Relaxed crystal structures

Sr3SnS (Pnma), relaxed in r2SCAN:
{"group": "Pnma", "cell": {"a": 8.289, "b": 11.144, "c": 7.706}, "sites": [["Sn", "4c", 0.0751, 0.25, 0.9777], ["S", "4b", 0, 0, 0.5], ["Sr", "4c", 0.4614, 0.25, 0.1071], ["Sr", "8d", 0.3079, 0.0558, 0.6875]]}

Sr3SnS (R-3c), relaxed in r2SCAN:
{"group": "R-3c", "cell": {"a": 8.078, "c": 18.855}, "sites": [["Sr", "18e", 0.4099, 0, 0.25], ["Sn", "6a", 0, 0, 0.25], ["S", "6b", 0, 0, 0]]}

Sr2Sn (P42/mnm), relaxed in r2SCAN:
{"group": "P4_2/mnm", "cell": {"a": 7.465, "c": 5.367}, "sites": [["Sn", "2a", 0, 0, 0], ["Sr", "4f", 0.3118, 0.3118, 0]]}

SrSn2S3 (P-3m1), relaxed in r2SCAN:
{"group": "P-3m1", "cell": {"a": 4.186, "c": 10.243}, "sites": [["Sr", "1a", 0, 0, 0], ["S", "2d", "1/3", "2/3", 0.1713], ["Sn", "2d", "2/3", "1/3", 0.338], ["S", "1b", 0, 0, 0.5]]}

SrSn2S3 (I4/mmm), relaxed in r2SCAN:
{"group": "I4/mmm", "cell": {"a": 4.171, "c": 17.742}, "sites": [["Sr", "2a", 0, 0, 0], ["S", "2b", 0, 0, 0.5], ["S", "4e", 0, 0, 0.1699], ["Sn", "4e", 0, 0, 0.3315]]}

SrSn3S4 (Cmc21), relaxed in r2SCAN:
{"group": "Cmc2_1", "cell": {"a": 8.285, "b": 8.596, "c": 11.601}, "sites": [["Sr", "4a", 0, 0.9312, 0.11], ["Sn", "4a", 0, 0.4468, 0.132], ["Sn", "8b", 0.2626, 0.1965, 0.3763], ["S", "8b", 0.2716, 0.1564, 0.157], ["S", "4a", 0, 0.8971, 0.3707], ["S", "4a", 0, 0.3892, 0.3535]]}

SrSn3S4 (Cm), relaxed in r2SCAN:
{"group": "Cm", "cell": {"a": 8.752, "b": 8.084, "c": 6.079, "beta": 101.89}, "sites": [["Sr", "2a", 0, 0, 0], ["Sn", "2a", 0.4648, 0, 0.0499], ["Sn", "4b", 0.7858, 0.2509, 0.5244], ["S", "4b", 0.7669, 0.2576, 0.0988], ["S", "2a", 0.0955, 0, 0.5186], ["S", "2a", 0.5745, 0, 0.4772]]}

SnS (Pnma), relaxed in r2SCAN:
{"group": "Pnma", "cell": {"a": 6.053, "b": 5.801, "c": 6.068}, "sites": [["Sn", "4c", 0.2394, 0.25, 0.0099], ["S", "4c", 0.3109, 0.25, 0.4387]]}
